Relaxed structures from a DFT study of these cases:
- an O vacancy near the interface of monoclinic HfO2(001) on amorphous SiO2
- an O vacancy with added N near the interface of monoclinic HfO2(001) on amorphous SiO2

They can include metastable forms and reference structures, such as a clean host or a free molecule. Learned potentials proposed many of the starting structures, and made any amorphous part.

A periodic cell (Hf50NO177Si39, charge +2, net moment 1 μB), relaxed in r2SCAN:
267
Lattice="11.4649 0 0 0.1224 11.5557 0 0 0 26.6217" pbc="T T T"
O 0.519 4.096 0.013
O 2.882 8.662 0.039
O 10.473 1.85 0.053
O 7.94 8.885 0.102
O 3.439 11.334 0.069
O 1.201 6.736 0.204
O 6.091 4.183 0.262
O 2.762 2.311 0.478
O 9.65 5.302 0.548
O 0.59 9.315 0.471
O 7.449 0.294 0.577
Hf 5.676 11.437 0.622
O 5.494 7.041 0.705
Hf 3.58 6.809 0.861
Hf 9.993 9.047 0.935
Hf 0.761 2.266 1.171
Hf 7.711 4.545 1.179
Hf 4.682 3.217 1.335
Hf 9.111 0.833 1.355
Hf 2.395 10.118 1.502
Hf 0.127 5.608 1.55
O 1.173 0.34 1.741
O 3.585 4.949 1.723
Hf 6.827 8.038 1.652
O 8.281 2.742 1.768
O 5.841 9.774 1.863
O 10.631 7.391 1.983
O 5.456 1.494 2.337
O 7.742 6.208 2.434
O 10.115 10.736 2.367
O 0.902 3.804 2.51
O 3.279 8.387 2.531
O 10.799 1.79 2.707
O 8.611 8.715 2.717
O 6.279 4.081 2.787
O 1.634 6.307 2.837
O 3.828 11.005 2.762
O 3.522 2.897 3.198
O 10.329 5.167 3.232
O 1.231 9.774 3.241
O 8.125 0.608 3.25
O 5.875 7.627 3.468
Hf 0.209 0.041 3.603
Hf 7.13 2.348 3.63
Hf 2.614 4.669 3.655
Hf 9.501 7.016 3.677
Hf 4.825 9.398 3.704
Hf 3.963 1.099 3.981
Hf 10.85 3.4 4.107
Hf 6.316 5.74 4.126
Hf 1.764 7.977 4.086
Hf 8.664 10.361 4.058
O 1.921 0.844 4.385
O 6.65 10.081 4.442
O 8.842 3.084 4.485
O 4.314 5.446 4.459
O 11.216 7.633 4.551
O 5.853 1.371 5.012
O 10.539 10.612 5.027
O 1.297 3.693 5.078
O 8.212 5.988 5.092
O 3.638 8.302 5.135
O 11.139 1.534 5.321
O 4.365 10.782 5.323
O 6.585 3.842 5.355
O 2.052 6.136 5.409
O 8.947 8.45 5.39
O 3.582 2.11 5.877
O 10.488 4.438 5.934
O 1.359 9.036 5.904
O 8.276 11.386 5.905
O 5.961 6.659 6.038
Hf 1.586 1.807 6.237
Hf 6.276 11.036 6.249
Hf 8.473 4.133 6.293
Hf 3.928 6.417 6.33
Hf 10.854 8.691 6.312
Hf 9.898 0.506 6.659
Hf 5.302 2.813 6.666
Hf 0.757 5.121 6.734
Hf 3.105 9.723 6.694
Hf 7.697 7.415 6.755
O 2.12 11.514 7.017
O 8.977 2.332 7.145
O 4.356 4.595 7.126
O 6.731 9.207 7.098
O 11.267 6.9 7.193
O 10.861 10.371 7.635
O 6.215 1.131 7.651
O 1.631 3.424 7.702
O 8.556 5.729 7.75
O 4.018 8.03 7.747
O 4.78 10.602 7.909
O 0.087 1.365 7.952
O 6.985 3.71 7.957
O 2.445 5.985 8.016
O 9.36 8.275 8.111
O 8.817 0.193 8.505
O 4.265 2.499 8.523
O 2.018 9.38 8.482
O 11.117 4.758 8.613
O 6.651 7.122 8.679
Hf 1.1 11.187 8.831
Hf 7.882 1.976 8.87
Hf 3.286 4.262 8.935
Hf 5.683 8.903 8.91
Hf 10.244 6.574 9.031
Hf 4.712 0.671 9.25
Hf 9.377 9.994 9.296
Hf 0.147 2.947 9.353
Hf 7.001 5.274 9.354
Hf 2.553 7.619 9.36
O 2.708 0.337 9.632
O 7.428 9.638 9.711
O 0.553 7.238 9.784
O 9.6 2.522 9.936
O 5.023 4.979 9.856
O 11.275 10.143 10.205
O 6.604 0.916 10.261
O 1.989 3.229 10.303
O 8.85 5.498 10.377
O 4.456 7.797 10.388
O 7.264 3.401 10.492
O 5.163 10.31 10.489
O 0.441 1.022 10.573
O 2.749 5.688 10.652
O 9.794 7.765 10.968
O 4.33 1.68 11.061
O 2.18 8.882 11.054
O 11.219 4.007 11.23
O 9 11.056 11.162
Hf 2.327 1.223 11.502
Hf 9.169 3.862 11.463
Hf 0.255 8.382 11.54
Hf 4.612 5.992 11.645
O 6.635 6.155 11.569
Hf 7.065 10.579 11.565
Hf 6.114 2.296 11.775
Hf 3.92 9.497 11.895
Hf 10.811 11.481 11.887
Hf 1.536 4.586 12.027
Hf 8.278 7.097 12.293
O 7.409 8.807 12.279
O 3.038 11.147 12.305
O 4.977 3.926 12.542
O 1.198 6.975 12.717
O 10.977 9.748 12.728
O 2.541 2.881 12.801
O 7.255 0.815 12.89
O 7.717 3.213 12.985
O 3.866 7.739 12.984
O 9.611 5.036 13.116
O 5.498 10.593 13.063
O 0.733 0.568 13.178
N 9.787 1.681 13.241
O 3.159 5.456 13.237
O 4.822 1.657 13.605
Si 3.963 3.114 13.563
Si 2.569 6.93 13.625
O 10.616 2.629 13.717
Si 8.128 1.866 13.796
O 0.659 4.634 13.828
Si 5.053 0.104 14.243
Si 10.616 4.351 14.199
O 8.345 7.057 14.252
O 1.608 9.785 14.337
Si 0.863 11.254 14.539
O 3.916 11.118 15.035
O 3.718 3.484 15.069
O 2.306 7.397 15.148
O 10.817 10.987 15.11
O 6.163 0.275 15.388
O 8.015 1.943 15.391
Si 1.687 8.811 15.655
O 9.096 9.053 15.734
O 1.532 0.405 15.776
O 10.323 4.455 15.768
Si 8.445 7.565 15.776
O 0.181 8.699 16.212
Si 10.439 9.803 16.176
Si 6.743 1.451 16.333
Si 2.969 11.173 16.336
O 5.764 2.725 16.515
Si 4.402 3.615 16.523
O 6.998 7.667 16.471
O 4.64 5.192 16.698
O 2.607 9.629 16.719
O 9.301 6.589 16.751
Si 10.353 5.422 17.099
O 0.337 6.101 17.366
O 3.504 0.429 17.546
O 3.337 3.068 17.594
O 4.724 7.721 17.608
O 10.266 10.47 17.611
O 7.123 0.826 17.754
Si 6.251 8.268 17.767
O 6.469 9.863 17.772
Si 4.288 6.189 17.932
O 2.741 6.118 18.302
Si 3.043 1.722 18.435
O 10.026 4.563 18.447
Si 1.213 6.323 18.723
Si 7.003 11.071 18.714
O 1.479 1.59 18.772
O 5.193 5.624 19.144
O 6.782 7.708 19.206
Si 10.02 10.689 19.187
O 1.052 7.786 19.374
O 8.419 10.76 19.431
O 10.653 0.485 19.603
O 3.975 1.757 19.734
O 0.706 5.242 19.809
O 5.843 11.3 19.804
Si 10.802 4.381 19.895
Si 0.411 1.451 19.994
Si 6.271 6.417 20.045
O 10.666 9.483 20.042
O 11.197 2.874 20.245
O 7.52 5.47 20.374
O 1.815 10.068 20.429
Si 0.662 8.908 20.451
Si 4.817 0.752 20.681
O 9.896 4.874 21.135
O 1.221 0.92 21.303
O 5.5 6.778 21.436
O 5.894 1.65 21.479
Si 2.231 11.14 21.598
O 3.825 11.485 21.552
Si 8.386 4.998 21.656
O 5.253 4.153 21.925
O 0.567 8.383 21.991
O 7.775 3.562 22.172
Si 6.27 2.958 22.338
Si 5.043 5.655 22.51
O 8.302 6.155 22.81
O 3.538 5.788 23.021
O 1.771 10.474 23.02
Si 0.749 9.232 23.361
O 5.961 5.786 23.844
O 6.036 2.457 23.871
O 10.79 9.767 23.9
Si 7.339 6.564 24.059
O 10.143 0.674 24.271
O 1.66 4.756 24.323
O 7.068 8.131 24.297
O 11.245 2.978 24.37
O 8.292 10.376 24.447
Si 3.195 5.182 24.491
O 3.509 1.411 24.55
O 1.303 8.299 24.561
O 10.63 5.474 24.742
Si 9.824 10.736 24.741
Si 4.776 2.427 24.854
O 4.08 3.874 24.886
Si 0.299 4.367 25.022
Si 11.082 1.603 25.153
Si 7.271 9.418 25.269
O 8.067 6 25.418
O 1.11 1.066 25.649
O 3.473 6.233 25.637
O 5.945 10.223 25.682
Si 9.647 6.202 25.788
Si 2.741 1.095 25.943
O 10.11 7.712 25.996
Si 1.381 8.208 26.16
O 5.187 1.841 26.335
O 9.98 10.765 26.367

A periodic cell (Hf50NO177Si39, charge +1), relaxed in r2SCAN:
267
Lattice="11.4649 0 0 0.1224 11.5557 0 0 0 26.6217" pbc="T T T"
O 0.525 4.085 0.021
O 10.481 1.84 0.065
O 2.886 8.649 0.055
O 7.941 8.873 0.109
O 3.444 11.323 0.072
O 1.188 6.73 0.19
O 6.113 4.169 0.27
O 2.77 2.298 0.487
O 9.652 5.291 0.542
O 0.592 9.308 0.48
O 7.45 0.272 0.598
O 5.482 7.021 0.725
Hf 5.674 11.424 0.658
Hf 3.569 6.791 0.895
Hf 9.998 9.031 0.947
Hf 0.769 2.246 1.184
Hf 7.73 4.516 1.195
Hf 9.119 0.809 1.37
Hf 4.702 3.201 1.351
Hf 2.405 10.105 1.516
Hf 0.135 5.594 1.557
O 1.184 0.322 1.747
O 3.597 4.92 1.726
Hf 6.832 8.009 1.66
O 8.294 2.713 1.775
O 5.851 9.745 1.868
O 10.635 7.37 1.982
O 5.469 1.468 2.343
O 7.751 6.181 2.441
O 10.126 10.711 2.372
O 0.913 3.784 2.517
O 3.292 8.367 2.538
O 10.809 1.767 2.713
O 8.618 8.688 2.716
O 6.289 4.049 2.794
O 1.662 6.289 2.819
O 3.852 10.985 2.757
O 3.539 2.872 3.21
O 10.343 5.143 3.232
O 1.249 9.753 3.249
O 8.143 0.584 3.266
O 5.892 7.6 3.48
Hf 0.217 0.019 3.617
Hf 7.14 2.32 3.652
Hf 2.62 4.64 3.667
Hf 9.504 6.991 3.686
Hf 4.839 9.371 3.718
Hf 3.975 1.073 3.999
Hf 10.86 3.374 4.122
Hf 6.325 5.707 4.141
Hf 1.78 7.951 4.097
Hf 8.672 10.328 4.07
O 1.936 0.812 4.386
O 6.658 10.059 4.437
O 8.854 3.064 4.479
O 4.323 5.413 4.455
O 11.232 7.596 4.542
O 5.867 1.336 5.019
O 10.551 10.58 5.022
O 1.313 3.658 5.082
O 8.225 5.952 5.096
O 3.654 8.268 5.137
O 11.152 1.5 5.315
O 4.374 10.749 5.326
O 6.597 3.802 5.363
O 2.064 6.098 5.405
O 8.958 8.41 5.378
O 3.596 2.067 5.89
O 10.503 4.392 5.949
O 1.372 8.992 5.907
O 8.286 11.325 5.92
O 5.967 6.602 6.041
Hf 1.597 1.769 6.252
Hf 8.482 4.089 6.312
Hf 3.938 6.368 6.343
Hf 10.866 8.636 6.317
Hf 6.283 10.989 6.27
Hf 9.912 0.463 6.664
Hf 5.318 2.77 6.691
Hf 3.12 9.681 6.707
Hf 0.776 5.079 6.754
Hf 7.705 7.365 6.766
O 2.133 11.472 7.014
O 8.974 2.281 7.12
O 4.362 4.548 7.129
O 6.715 9.142 7.07
O 11.287 6.853 7.191
O 10.877 10.315 7.618
O 6.225 1.081 7.654
O 1.652 3.375 7.707
O 4.017 7.977 7.741
O 8.575 5.671 7.756
O 0.101 1.323 7.938
O 4.79 10.554 7.917
O 6.997 3.663 7.973
O 2.458 5.936 8.023
O 9.362 8.198 8.07
O 8.852 0.157 8.505
O 4.286 2.458 8.543
O 2.036 9.338 8.485
O 11.161 4.725 8.632
O 6.665 7.064 8.676
Hf 1.112 11.146 8.835
Hf 7.911 1.939 8.887
Hf 5.679 8.843 8.922
Hf 3.305 4.219 8.961
Hf 10.241 6.513 9.051
Hf 4.744 0.63 9.282
Hf 9.365 9.914 9.254
Hf 0.156 2.9 9.366
Hf 7.04 5.223 9.395
Hf 2.56 7.571 9.372
O 2.728 0.293 9.637
O 7.402 9.592 9.648
O 0.561 7.192 9.784
O 9.624 2.531 9.888
O 5.041 4.94 9.862
O 11.29 10.087 10.176
O 6.642 0.874 10.255
O 2.015 3.18 10.315
O 8.895 5.413 10.379
O 4.454 7.752 10.384
O 0.447 0.965 10.538
O 7.314 3.344 10.512
O 5.153 10.268 10.502
O 2.759 5.642 10.667
O 9.78 7.748 10.916
O 4.367 1.61 11.097
O 2.181 8.861 11.053
O 9.014 10.818 11.066
O 11.253 3.878 11.278
Hf 2.341 1.217 11.482
Hf 0.237 8.354 11.519
Hf 9.212 3.774 11.563
Hf 4.629 5.949 11.649
O 6.658 6.108 11.554
Hf 7.095 10.511 11.579
Hf 6.214 2.235 11.819
Hf 10.754 11.424 11.822
Hf 3.894 9.513 11.902
Hf 1.539 4.54 12.084
Hf 8.315 7.021 12.314
O 7.391 8.735 12.273
O 2.97 11.14 12.356
O 4.983 3.909 12.52
O 9.06 1.218 12.559
O 1.19 6.961 12.705
O 10.975 9.725 12.716
O 2.573 2.844 12.831
N 7.578 0.757 12.897
O 7.644 3.296 13.018
O 9.648 5.33 12.973
O 3.865 7.754 12.983
O 5.537 10.667 13.059
O 0.557 0.689 13.159
O 3.152 5.465 13.266
O 4.904 1.655 13.632
Si 4.015 3.089 13.556
Si 2.562 6.949 13.611
O 0.574 4.585 13.808
Si 8.474 2.154 13.887
O 9.933 3.002 13.858
Si 10.488 4.518 14.173
Si 5.102 0.113 14.288
O 8.318 7.103 14.302
O 1.549 9.901 14.315
Si 0.799 11.371 14.514
O 3.776 3.489 15.059
O 2.255 7.481 15.108
O 3.963 11.103 15.065
O 10.772 11.097 15.119
O 6.23 0.302 15.403
O 8.139 1.987 15.464
Si 1.601 8.887 15.597
O 1.557 0.515 15.698
O 10.255 4.829 15.729
O 8.987 9.203 15.717
Si 8.377 7.692 15.789
O 11.546 8.748 16.11
Si 10.371 9.888 16.14
Si 6.835 1.488 16.319
Si 2.935 11.216 16.301
O 6.907 7.756 16.446
O 5.832 2.755 16.506
Si 4.462 3.628 16.509
O 4.669 5.213 16.699
O 2.493 9.696 16.696
O 9.239 6.843 16.886
Si 10.305 5.659 17.12
O 0.302 6.294 17.411
O 3.467 0.441 17.536
O 3.386 3.083 17.576
O 4.67 7.748 17.639
O 10.275 10.512 17.605
O 7.149 0.856 17.766
Si 6.195 8.316 17.776
O 6.423 9.908 17.804
Si 4.273 6.198 17.928
O 2.723 6.087 18.277
Si 3.047 1.748 18.414
O 10.001 4.712 18.424
Si 1.225 6.396 18.741
Si 7.006 11.11 18.722
O 1.48 1.646 18.76
O 5.166 5.644 19.157
O 6.747 7.736 19.202
Si 10.028 10.713 19.18
O 1.174 7.85 19.425
O 8.426 10.769 19.432
O 10.662 0.506 19.617
O 3.974 1.778 19.72
O 0.685 5.315 19.813
O 5.858 11.341 19.831
Si 10.777 4.458 19.856
Si 0.402 1.512 19.971
Si 6.246 6.446 20.045
O 10.691 9.498 20.017
O 11.157 2.933 20.155
O 7.498 5.503 20.376
O 1.81 10.167 20.445
Si 0.696 8.973 20.461
Si 4.816 0.795 20.684
O 9.881 4.909 21.123
O 1.213 1.021 21.301
O 5.482 6.806 21.443
O 5.893 1.697 21.477
O 3.693 0.003 21.577
Si 2.216 11.236 21.616
Si 8.375 5.035 21.65
O 5.242 4.181 21.938
O 0.595 8.447 21.999
O 7.769 3.602 22.181
Si 6.267 2.992 22.35
Si 5.035 5.683 22.522
O 8.3 6.194 22.801
O 3.534 5.809 23.045
O 1.745 10.562 23.035
Si 0.758 9.287 23.375
O 5.965 5.806 23.847
O 6.041 2.472 23.878
O 10.784 9.778 23.912
Si 7.343 6.585 24.06
O 10.138 0.678 24.286
O 1.667 4.743 24.33
O 7.062 8.148 24.302
O 11.25 2.973 24.38
Si 3.198 5.183 24.51
O 8.286 10.385 24.464
O 3.517 1.413 24.559
O 1.326 8.35 24.565
O 10.639 5.468 24.744
Si 9.818 10.741 24.759
Si 4.784 2.428 24.867
O 4.09 3.876 24.894
Si 0.306 4.36 25.032
Si 11.088 1.599 25.167
Si 7.266 9.425 25.288
O 8.076 6.009 25.405
O 1.117 1.058 25.653
O 3.467 6.229 25.66
O 5.94 10.225 25.7
Si 9.653 6.199 25.787
Si 2.75 1.087 25.951
O 10.115 7.71 25.993
Si 1.386 8.209 26.165
O 5.197 1.834 26.344
O 9.981 10.76 26.382

A periodic cell (Hf50NO177Si39, charge +1), relaxed in r2SCAN:
267
Lattice="11.4649 0 0 0.1224 11.5557 0 0 0 26.6217" pbc="T T T"
O 0.522 4.088 0.028
O 2.885 8.657 0.048
O 10.489 1.834 0.066
O 7.947 8.869 0.109
O 3.454 11.331 0.076
O 1.194 6.734 0.202
O 6.12 4.182 0.281
O 2.775 2.308 0.488
O 9.655 5.302 0.546
O 0.596 9.312 0.481
O 7.46 0.279 0.593
O 5.488 7.04 0.722
Hf 5.686 11.429 0.652
Hf 3.576 6.806 0.897
Hf 10.002 9.039 0.951
Hf 0.774 2.258 1.189
Hf 7.735 4.529 1.208
Hf 9.123 0.82 1.374
Hf 4.706 3.213 1.357
Hf 2.407 10.114 1.516
Hf 0.136 5.604 1.564
O 1.188 0.334 1.748
O 3.605 4.938 1.734
Hf 6.835 8.022 1.668
O 8.3 2.725 1.781
O 5.86 9.763 1.876
O 10.638 7.382 1.991
O 5.471 1.481 2.347
O 7.752 6.197 2.45
O 10.128 10.724 2.373
O 0.915 3.798 2.52
O 3.293 8.382 2.539
O 10.813 1.78 2.717
O 8.621 8.703 2.728
O 6.295 4.064 2.806
O 1.66 6.302 2.829
O 3.848 10.997 2.765
O 3.54 2.889 3.209
O 10.34 5.159 3.235
O 1.247 9.768 3.248
O 8.142 0.597 3.266
O 5.887 7.616 3.481
Hf 0.222 0.035 3.621
Hf 7.147 2.336 3.659
Hf 2.627 4.661 3.672
Hf 9.511 7.009 3.699
Hf 4.841 9.391 3.723
Hf 3.978 1.091 3.999
Hf 10.862 3.392 4.125
Hf 1.778 7.97 4.102
Hf 8.675 10.346 4.078
Hf 6.331 5.729 4.152
O 1.937 0.834 4.39
O 8.855 3.082 4.489
O 4.329 5.432 4.469
O 6.661 10.07 4.452
O 11.231 7.62 4.556
O 5.87 1.36 5.021
O 10.552 10.607 5.029
O 1.312 3.687 5.082
O 8.228 5.978 5.107
O 3.653 8.296 5.141
O 11.155 1.525 5.324
O 4.38 10.776 5.332
O 6.604 3.831 5.378
O 2.07 6.132 5.409
O 8.963 8.437 5.401
O 3.599 2.101 5.884
O 10.501 4.424 5.942
O 1.37 9.028 5.905
O 8.287 11.357 5.92
O 5.974 6.645 6.05
Hf 1.599 1.8 6.254
Hf 8.486 4.116 6.325
Hf 3.942 6.404 6.35
Hf 10.867 8.673 6.337
Hf 6.288 11.017 6.275
Hf 9.909 0.493 6.674
Hf 5.32 2.797 6.691
Hf 3.116 9.714 6.71
Hf 0.767 5.122 6.75
Hf 7.713 7.395 6.786
O 2.14 11.508 7.023
O 8.969 2.304 7.127
O 4.376 4.584 7.136
O 6.735 9.181 7.103
O 11.281 6.896 7.203
O 10.871 10.353 7.637
O 6.222 1.109 7.653
O 1.652 3.415 7.701
O 8.574 5.706 7.769
O 4.023 8.018 7.75
O 0.105 1.355 7.946
O 4.79 10.582 7.921
O 7.003 3.687 7.997
O 2.462 5.973 8.02
O 9.365 8.252 8.122
O 8.84 0.18 8.516
O 4.273 2.483 8.529
O 2.018 9.372 8.476
O 11.151 4.767 8.594
O 6.669 7.096 8.698
Hf 1.107 11.184 8.845
Hf 7.909 1.966 8.905
Hf 5.691 8.876 8.93
Hf 3.314 4.255 8.953
Hf 10.238 6.547 9.085
Hf 4.726 0.658 9.269
Hf 0.17 2.963 9.348
Hf 9.381 9.973 9.315
Hf 7.056 5.251 9.418
Hf 2.545 7.614 9.373
O 2.714 0.317 9.65
O 7.423 9.636 9.704
O 0.558 7.233 9.801
O 9.641 2.564 9.86
O 5.045 4.94 9.884
O 11.279 10.158 10.201
O 6.598 0.92 10.257
O 2.025 3.224 10.309
O 8.881 5.455 10.412
O 4.454 7.786 10.388
O 7.333 3.361 10.549
O 5.166 10.297 10.502
O 0.451 1.039 10.574
O 2.757 5.694 10.654
O 9.797 7.789 10.946
O 2.179 8.903 11.039
O 4.325 1.67 11.073
O 11.261 4.056 11.175
O 8.993 11.043 11.155
Hf 2.329 1.235 11.513
O 6.631 6.148 11.547
Hf 0.239 8.432 11.543
Hf 9.254 3.699 11.6
Hf 7.075 10.543 11.591
Hf 4.612 5.99 11.651
Hf 6.114 2.311 11.794
Hf 3.906 9.516 11.9
Hf 10.786 11.554 11.895
Hf 1.541 4.598 12.032
Hf 8.307 7.008 12.284
O 7.466 8.782 12.268
O 3.007 11.155 12.338
O 4.933 3.927 12.534
O 1.2 7.052 12.729
O 10.976 9.802 12.731
O 2.512 2.89 12.834
O 7.198 0.819 12.873
N 9.635 1.758 12.887
O 9.592 5.238 13.023
O 3.874 7.764 12.986
O 7.587 3.268 13.103
O 5.48 10.574 13.083
O 0.685 0.633 13.212
O 3.145 5.49 13.245
O 10.463 2.857 13.44
O 4.773 1.647 13.621
Si 3.948 3.111 13.572
Si 2.568 6.969 13.624
Si 8.14 1.867 13.733
O 0.611 4.724 13.796
Si 10.547 4.432 14.102
Si 5.036 0.1 14.25
O 8.189 7.009 14.257
O 1.585 9.832 14.353
Si 0.829 11.297 14.556
O 3.753 3.529 15.075
O 3.913 11.101 15.065
O 2.321 7.439 15.152
O 10.8 11.003 15.153
O 8.099 1.848 15.348
O 6.148 0.285 15.392
O 9.074 9.024 15.626
O 10.24 4.504 15.678
Si 8.374 7.559 15.745
Si 1.663 8.838 15.651
O 1.526 0.446 15.782
Si 10.397 9.766 16.138
O 0.152 8.678 16.184
Si 6.802 1.456 16.288
Si 2.945 11.191 16.345
O 5.853 2.765 16.461
Si 4.482 3.642 16.506
O 6.958 7.707 16.492
O 4.697 5.222 16.716
O 9.24 6.607 16.744
O 2.55 9.658 16.744
Si 10.293 5.427 17.034
O 0.28 6.099 17.317
O 3.485 0.439 17.563
O 3.431 3.085 17.588
O 4.687 7.756 17.628
O 10.155 10.344 17.603
O 7.142 0.847 17.735
Si 6.217 8.302 17.786
O 6.457 9.892 17.794
Si 4.256 6.216 17.923
O 2.692 6.129 18.225
Si 3.059 1.759 18.422
O 9.983 4.54 18.376
O 1.484 1.69 18.736
Si 1.165 6.307 18.667
Si 7.003 11.111 18.711
O 5.104 5.67 19.186
O 6.737 7.731 19.227
Si 9.997 10.666 19.165
O 0.99 7.75 19.367
O 10.691 0.458 19.47
O 8.407 10.804 19.46
O 0.676 5.194 19.734
O 3.95 1.784 19.752
Si 10.755 4.359 19.824
O 5.837 11.348 19.795
Si 0.398 1.458 19.923
Si 6.22 6.441 20.059
O 10.645 9.493 20.067
O 11.119 2.847 20.203
O 7.462 5.473 20.356
Si 0.636 8.885 20.445
O 1.805 10.029 20.409
Si 4.793 0.769 20.682
O 9.857 4.882 21.061
O 1.194 0.901 21.232
O 5.856 1.658 21.508
O 5.487 6.8 21.47
O 3.798 11.477 21.528
Si 8.359 5.005 21.618
Si 2.205 11.127 21.558
O 5.24 4.166 21.947
O 0.558 8.365 21.99
O 7.762 3.567 22.148
Si 6.258 2.968 22.35
Si 5.039 5.667 22.538
O 8.293 6.16 22.775
O 1.739 10.481 22.989
O 3.537 5.798 23.057
Si 0.738 9.228 23.355
O 6.055 2.473 23.888
O 5.973 5.793 23.859
O 10.776 9.753 23.893
Si 7.355 6.572 24.046
O 10.159 0.662 24.28
O 1.676 4.723 24.341
O 7.081 8.139 24.291
O 11.244 2.971 24.386
Si 3.202 5.177 24.523
O 8.291 10.382 24.462
O 3.531 1.417 24.564
O 1.31 8.318 24.564
O 10.655 5.476 24.747
Si 9.827 10.727 24.751
Si 4.797 2.431 24.876
O 4.103 3.879 24.91
Si 0.308 4.356 25.038
Si 11.095 1.592 25.168
Si 7.275 9.415 25.284
O 8.094 6.005 25.39
O 1.128 1.06 25.649
O 3.467 6.23 25.667
O 5.949 10.217 25.7
Si 9.664 6.205 25.788
Si 2.758 1.095 25.954
O 10.125 7.714 25.998
Si 1.385 8.208 26.166
O 5.209 1.841 26.353
O 9.99 10.752 26.373
